Relaxed crystal structures

Ga3As2P (Cmc21), relaxed in HSE06+D3:
{"group": "Cmc2_1", "cell": {"a": 11.71, "b": 6.758, "c": 6.437}, "sites": [["Ga", "8b", 0.1623, 0.1715, 0], ["Ga", "4a", 0, 0.3416, 0.5126], ["P", "4a", 0, 0.3366, 0.8783], ["As", "8b", 0.1653, 0.1677, 0.3777]]}

B6P (R-3m), relaxed in HSE06+D3:
{"group": "R-3m", "cell": {"a": 5.928, "c": 11.698}, "sites": [["B", "18h", 0.1043, 0.8957, 0.8823], ["B", "18h", 0.1556, 0.8444, 0.0284], ["P", "6c", 0, 0, 0.4052]]}
